Relaxed point defects in LiAlTe2 (I-42d)

Each is one defect in a periodic cell, named by the atoms that it adds and removes. Nearby atoms may have rearranged, and its site needn't be the most stable one. Unless it was free, the lattice is the bulk crystal's, which may come from another functional.

Al in place of one Te atom (Al13Li12Te23, charge -2, atomic moments summing to 0.2 μB), relaxed in r2SCAN+rVV10:
48
Lattice="-9.5285 3.1762 -5.8796 -3.1762 9.5285 5.8796 3.1762 9.5285 -5.8796" pbc="T T T"
Li -6.264 9.548 -8.811
Te -7.889 7.898 -7.384
Te -4.688 11.166 -7.265
Te -7.875 14.154 -7.324
Li -9.466 9.538 -5.888
Al -6.288 12.636 -5.866
Li -9.497 15.862 -5.894
Li -3.134 9.493 -5.822
Al -6.572 6.22 -5.653
Al -8.103 4.52 -4.638
Te 1.494 7.895 -4.418
Te -4.876 7.96 -4.409
Te -1.398 11.11 -4.407
Te -4.815 14.286 -4.428
Te -7.792 17.438 -4.432
Te -7.825 11.151 -4.337
Al -6.55 3.328 -3.086
Li -9.48 6.264 -3.053
Li -3.147 12.676 -2.953
Li -3.216 6.36 -2.927
Al -6.312 9.517 -2.932
Al 0.072 9.522 -2.938
Al -6.327 15.841 -2.932
Li -9.491 12.774 -2.813
Te -1.654 1.74 -1.621
Te -4.764 4.612 -1.493
Te -7.953 8.035 -1.515
Te -1.558 8.069 -1.469
Te -1.568 14.406 -1.48
Te -4.721 17.372 -1.495
Te -11.14 11.033 -1.428
Te -4.759 11.026 -1.425
Te -7.923 14.498 -1.407
Li -0.266 19.012 -0.172
Li -6.316 6.338 -0.079
Al -3.147 3.208 -0.043
Al -9.497 9.539 0.003
Al -3.138 9.552 0.013
Li -6.448 12.687 0.016
Al -3.191 15.867 0.002
Te -4.604 7.909 1.441
Te -4.68 14.279 1.443
Te -1.638 4.751 1.471
Te -8.076 11.081 1.511
Te -1.668 11.136 1.499
Li -6.351 9.497 2.836
Al -3.106 6.338 2.934
Al -3.136 12.784 2.957

One interstitial Li atom (Al24Li25Te48, charge +1), relaxed in r2SCAN+rVV10:
97
Lattice="-9.5285 -9.5285 -5.8796 -9.5285 9.5285 5.8796 -6.3523 6.3523 -11.7592" pbc="T T T"
Te -14.191 -1.563 -16.184
Li -15.889 0.006 -14.699
Te -14.279 -4.64 -13.227
Te -20.644 1.692 -13.238
Te -14.289 1.692 -13.234
Al -15.888 -3.166 -11.761
Li -19.059 0.005 -11.762
Li -12.754 -0.021 -11.767
Al -15.884 3.172 -11.765
Al -9.529 3.263 -11.766
Te -11.024 -4.778 -10.28
Te -14.402 -1.596 -10.283
Te -17.357 1.582 -10.294
Te -10.991 1.595 -10.276
Te -20.748 4.766 -10.304
Te -14.394 4.757 -10.3
Te -8.038 4.781 -10.273
Te -17.339 7.913 -10.327
Te -11.011 7.943 -10.293
Li -19.058 9.529 -9.006
Al -22.275 6.331 -8.886
Li -12.716 -3.183 -8.816
Al -15.881 0 -8.818
Li -19.054 3.167 -8.835
Li -12.729 3.195 -8.801
Li -6.34 3.19 -8.814
Al -15.862 6.35 -8.831
Al -9.537 6.373 -8.809
Li -12.7 9.526 -8.82
Al -9.526 0.001 -8.712
Te -11.122 -7.838 -7.35
Te -17.47 -1.484 -7.357
Te -14.285 1.475 -7.355
Te -17.447 4.851 -7.363
Te -11.117 4.875 -7.353
Te -20.623 7.799 -7.385
Te -14.295 7.835 -7.354
Te -7.94 7.844 -7.35
Te -17.487 11.273 -7.389
Te -11.135 -1.493 -7.328
Te -7.928 1.505 -7.327
Li -19.033 9.531 -6.007
Li -9.531 -9.518 -5.886
Li -15.88 -3.172 -5.889
Li -9.53 -3.185 -5.865
Al -19.053 0.007 -5.899
Al -12.721 0.006 -5.856
Al -6.339 0.002 -5.865
Li -15.871 3.158 -5.878
Li -9.541 3.193 -5.864
Al -19.055 6.27 -5.887
Al -12.706 6.355 -5.881
Li -15.834 9.56 -5.892
Al -12.698 12.7 -5.898
Te -11.227 -4.769 -4.412
Te -14.193 -1.595 -4.405
Te -7.841 -1.577 -4.412
Te -17.577 1.581 -4.414
Te -11.225 1.591 -4.408
Te -4.863 1.593 -4.41
Te -14.186 4.76 -4.424
Te -7.828 4.768 -4.415
Te -17.585 7.931 -4.393
Te -11.227 7.946 -4.419
Te -14.18 11.138 -4.405
Li -9.53 6.358 -2.953
Al -12.702 -3.179 -2.943
Al -6.37 -3.172 -2.95
Li -15.881 0 -2.945
Li -9.535 0.004 -2.94
Li -3.173 0.007 -2.945
Al -19.057 3.157 -2.939
Al -12.704 3.183 -2.945
Al -6.348 3.182 -2.944
Li -15.846 6.327 -2.926
Al -12.699 9.535 -2.948
Te -11.111 -1.701 -1.479
Te -4.788 -1.673 -1.481
Te -14.292 1.7 -1.48
Te -7.937 1.696 -1.484
Te -17.486 4.666 -1.485
Te -11.118 4.665 -1.481
Te -4.766 4.658 -1.47
Te -14.3 8.062 -1.483
Te -11.115 11.016 -1.482
Li -12.706 -0.007 -0.03
Li -6.365 0.018 0.004
Al -15.883 3.187 -0.034
Al -9.528 3.177 -0.032
Al -3.179 3.178 -0.003
Li -12.704 6.366 -0.029
Li -12.706 12.695 -0.014
Te -14.421 4.796 1.431
Te -8.039 4.749 1.454
Te -11.014 7.948 1.454
Al -9.479 6.388 2.869
Te -7.95 7.837 4.409

Al in place of one Li atom (Al25Li23Te48, charge +2), relaxed in r2SCAN+rVV10:
96
Lattice="-9.5285 -9.5285 -5.8796 -9.5285 9.5285 5.8796 -6.3523 6.3523 -11.7592" pbc="T T T"
Te -14.248 -1.667 -16.168
Li -15.916 0.03 -14.657
Te -14.331 -4.705 -13.165
Te -20.721 1.741 -13.227
Te -14.305 1.674 -13.191
Al -9.542 3.162 -11.843
Li -12.693 0.021 -11.703
Al -15.911 3.147 -11.719
Li -12.754 6.294 -11.708
Al -6.356 6.334 -11.748
Li -19.037 6.35 -11.736
Te -11.017 -4.82 -10.25
Te -14.381 -1.601 -10.255
Te -17.38 1.553 -10.263
Te -10.945 1.639 -10.263
Te -20.751 4.768 -10.265
Te -7.997 4.81 -10.293
Te -17.357 7.929 -10.255
Te -11.024 7.907 -10.268
Te -14.423 4.722 -10.249
Li -12.69 -3.193 -8.793
Al -15.875 -0.013 -8.797
Al -9.506 -0.016 -8.801
Li -19.051 3.148 -8.794
Li -6.329 3.134 -8.765
Li -12.689 3.171 -8.799
Al -15.884 6.332 -8.791
Li -19.071 9.467 -8.787
Li -12.732 9.524 -8.804
Al -22.241 6.245 -8.726
Al -9.524 6.433 -8.73
Te -17.455 11.204 -7.354
Te -11.055 -7.907 -7.329
Te -17.457 -1.516 -7.344
Te -11.115 -1.481 -7.348
Te -14.277 1.471 -7.349
Te -7.944 1.476 -7.326
Te -17.481 4.851 -7.329
Te -11.07 4.86 -7.349
Te -20.698 7.803 -7.315
Te -14.278 7.807 -7.341
Te -7.911 7.86 -7.287
Li -9.543 -3.168 -5.873
Al -12.699 -0.001 -5.87
Al -6.353 -0.018 -5.865
Li -15.856 3.164 -5.894
Al -19.067 6.313 -5.859
Al -12.688 6.341 -5.867
Li -15.876 9.488 -5.879
Li -9.577 9.556 -5.866
Li -3.181 3.129 -5.844
Li -9.524 3.158 -5.845
Al -6.356 6.342 -5.798
Al -12.716 12.685 -5.771
Te -11.221 -4.763 -4.375
Te -14.187 -1.608 -4.412
Te -7.851 -1.593 -4.397
Te -17.548 1.53 -4.438
Te -11.214 1.565 -4.384
Te -4.883 1.568 -4.383
Te -14.167 4.738 -4.416
Te -7.846 4.744 -4.363
Te -17.59 7.919 -4.413
Te -11.22 7.931 -4.396
Te -14.22 11.091 -4.383
Li -3.214 -0.054 -2.969
Li -15.836 0.014 -2.965
Al -18.96 3.158 -2.997
Li -15.865 6.34 -2.964
Al -12.715 -3.153 -2.906
Al -6.407 -3.196 -2.927
Li -9.526 -0.006 -2.899
Al -6.37 3.138 -2.91
Al -12.685 3.169 -2.939
Li -9.548 6.333 -2.912
Al -12.713 9.49 -2.916
Te -4.792 -1.695 -1.478
Te -14.282 1.661 -1.468
Te -4.705 4.583 -1.469
Te -17.478 4.652 -1.464
Te -14.31 8.022 -1.453
Te -11.136 10.996 -1.469
Te -11.118 -1.706 -1.438
Te -7.941 1.685 -1.412
Te -11.134 4.648 -1.436
Al -15.876 3.156 -0.071
Al -9.545 3.172 0.027
Li -12.784 6.275 0.032
Li -6.321 6.316 -0.016
Al -9.532 9.502 -0.047
Al -3.184 3.167 0.1
Te -11.054 7.944 1.429
Te -14.474 4.666 1.532
Te -8.047 4.791 1.49
Al -9.617 6.342 2.872
Te -8.004 7.876 4.432

One Li vacancy (Al24Li23Te48, charge -1), relaxed in r2SCAN+rVV10:
95
Lattice="-9.5285 -9.5285 -5.8796 -9.5285 9.5285 5.8796 -6.3523 6.3523 -11.7592" pbc="T T T"
Te -14.246 -1.698 -16.292
Li -15.846 -0.061 -14.777
Te -14.302 1.681 -13.256
Te -14.286 -4.652 -13.246
Te -20.65 1.702 -13.23
Li -12.709 -6.345 -11.766
Al -15.878 -3.174 -11.789
Li -12.699 0.005 -11.766
Al -22.264 3.212 -11.799
Al -15.878 3.164 -11.776
Al -9.487 3.209 -11.719
Te -7.981 4.865 -10.407
Te -11.008 -4.774 -10.282
Te -14.403 -1.589 -10.296
Te -17.361 1.583 -10.295
Te -11 1.593 -10.287
Te -20.755 4.751 -10.288
Te -14.4 4.755 -10.297
Te -17.359 7.937 -10.294
Te -11.001 7.949 -10.292
Li -6.383 3.234 -8.885
Al -9.495 6.32 -8.879
Al -22.26 6.384 -8.874
Li -12.702 -3.176 -8.823
Al -15.884 -0.007 -8.821
Al -9.526 0.009 -8.814
Li -19.058 3.176 -8.825
Li -12.7 3.172 -8.815
Al -15.881 6.346 -8.823
Li -19.055 9.532 -8.812
Li -12.696 9.525 -8.826
Te -7.921 1.493 -7.362
Te -11.102 4.874 -7.365
Te -20.653 7.827 -7.361
Te -14.296 7.83 -7.352
Te -7.945 7.828 -7.37
Te -17.474 -1.477 -7.344
Te -11.117 -1.472 -7.341
Te -14.303 1.48 -7.346
Te -17.469 4.873 -7.345
Te -17.477 11.229 -7.349
Te -11.013 -7.892 -7.23
Li -9.522 -3.181 -5.877
Al -12.715 0.001 -5.869
Al -6.339 0.013 -5.876
Li -15.895 3.171 -5.861
Li -9.525 3.177 -5.888
Al -12.692 6.347 -5.895
Al -19.075 6.35 -5.878
Li -15.887 9.536 -5.877
Li -9.528 9.522 -5.9
Te -11.232 -4.766 -4.417
Te -14.201 -1.573 -4.39
Te -7.821 -1.581 -4.41
Te -17.585 1.592 -4.388
Te -11.226 1.593 -4.408
Te -4.85 1.58 -4.389
Te -14.176 4.768 -4.414
Te -7.821 4.764 -4.42
Te -17.584 7.935 -4.405
Te -11.223 7.939 -4.414
Te -14.178 11.123 -4.413
Al -12.709 -3.185 -2.949
Al -6.338 -3.177 -2.936
Li -15.944 -0.036 -2.871
Li -9.525 0.002 -2.939
Li -3.118 0.03 -2.866
Al -19.093 3.151 -2.885
Al -12.71 3.175 -2.927
Al -6.338 3.185 -2.941
Li -15.88 6.349 -2.933
Li -9.524 6.349 -2.944
Al -12.703 9.538 -2.946
Te -11.118 -1.7 -1.474
Te -4.758 -1.705 -1.462
Te -14.302 1.704 -1.469
Te -7.939 1.709 -1.47
Te -17.46 4.653 -1.471
Te -11.117 4.662 -1.464
Te -4.758 4.657 -1.467
Te -14.285 8.051 -1.467
Te -11.109 11.006 -1.467
Li -12.718 -0.004 -0.003
Li -6.341 0.004 -0.002
Al -15.922 3.143 0.039
Al -3.142 3.141 -0.039
Al -9.52 3.191 0.013
Li -12.704 6.355 0.022
Li -6.351 6.352 0.005
Al -9.532 9.528 0.028
Te -14.408 4.751 1.47
Te -8.047 4.775 1.487
Te -11.005 7.934 1.492
Al -9.493 6.383 3
Te -8.043 7.897 4.534

Li in place of one Al atom (Al23Li25Te48, charge -2), relaxed in r2SCAN+rVV10:
96
Lattice="-9.5285 -9.5285 -5.8796 -9.5285 9.5285 5.8796 -6.3523 6.3523 -11.7592" pbc="T T T"
Te -14.161 -1.621 -16.15
Li -15.942 -0.049 -14.7
Te -14.268 -4.708 -13.263
Te -20.653 1.676 -13.252
Te -14.297 1.664 -13.23
Li -19.03 -0.011 -11.781
Al -22.214 3.168 -11.768
Li -12.727 6.311 -11.759
Li -12.712 -0.054 -11.71
Al -15.891 3.133 -11.75
Al -9.525 3.205 -11.725
Li -6.368 6.354 -11.728
Te -20.699 4.756 -10.358
Te -11.074 7.931 -10.351
Te -11.032 -4.767 -10.282
Te -14.356 -1.561 -10.266
Te -11.006 1.583 -10.289
Te -14.413 4.736 -10.278
Te -8.084 4.798 -10.259
Te -17.379 7.933 -10.263
Te -17.342 1.576 -10.25
Li -12.74 -3.119 -8.817
Al -15.758 -0.021 -8.842
Al -9.526 0.005 -8.802
Li -19.061 3.157 -8.827
Li -12.694 3.172 -8.798
Li -6.301 3.208 -8.83
Al -22.248 6.223 -8.799
Al -15.885 6.333 -8.812
Al -9.524 6.485 -8.786
Li -19.078 9.521 -8.795
Li -12.72 9.516 -8.84
Te -17.442 -1.459 -7.369
Te -7.937 1.495 -7.358
Te -11.125 4.901 -7.379
Te -20.656 7.801 -7.378
Te -7.99 7.892 -7.362
Te -11.129 -7.834 -7.338
Te -11.099 -1.468 -7.312
Te -14.294 1.529 -7.285
Te -17.477 4.862 -7.335
Te -14.302 7.821 -7.345
Te -17.484 11.238 -7.344
Li -9.521 -3.184 -5.88
Al -19.041 -0.012 -5.912
Al -12.709 0.017 -5.869
Al -6.354 0.021 -5.87
Li -9.53 3.213 -5.856
Li -3.249 3.192 -5.909
Li -6.362 6.35 -5.885
Al -19.09 6.351 -5.884
Al -12.681 6.352 -5.877
Li -15.903 9.515 -5.888
Li -15.89 3.189 -5.841
Te -11.242 -4.762 -4.455
Te -14.186 -1.599 -4.414
Te -7.829 -1.599 -4.413
Te -17.592 1.579 -4.4
Te -11.216 1.586 -4.392
Te -4.906 1.581 -4.369
Te -7.891 4.715 -4.4
Te -14.181 4.781 -4.394
Te -17.593 7.928 -4.407
Te -11.208 7.929 -4.386
Te -14.178 11.088 -4.448
Al -12.703 -3.197 -2.954
Al -6.483 3.19 -2.965
Al -6.368 -3.196 -2.927
Li -15.889 -0.016 -2.943
Li -9.526 -0.013 -2.939
Li -3.193 0.004 -2.941
Al -19.082 3.172 -2.941
Al -12.701 3.179 -2.937
Li -15.893 6.35 -2.93
Li -9.479 6.283 -2.936
Al -12.705 9.52 -2.947
Te -11.099 -1.726 -1.488
Te -4.773 -1.707 -1.475
Te -14.293 1.687 -1.483
Te -17.469 4.635 -1.467
Te -4.798 4.636 -1.51
Te -14.307 8.052 -1.468
Te -11.136 11.005 -1.457
Te -7.963 1.64 -1.415
Te -11.148 4.649 -1.428
Li -12.675 -0.005 -0.038
Al -15.894 3.138 0.013
Al -9.542 3.15 0.003
Al -3.236 3.183 -0.02
Li -6.354 6.345 -0.034
Li -12.727 6.36 0.018
Te -14.413 4.753 1.469
Te -8.064 4.764 1.461
Te -11.007 7.951 1.47
Al -9.535 6.353 2.94
Te -7.954 7.828 4.421
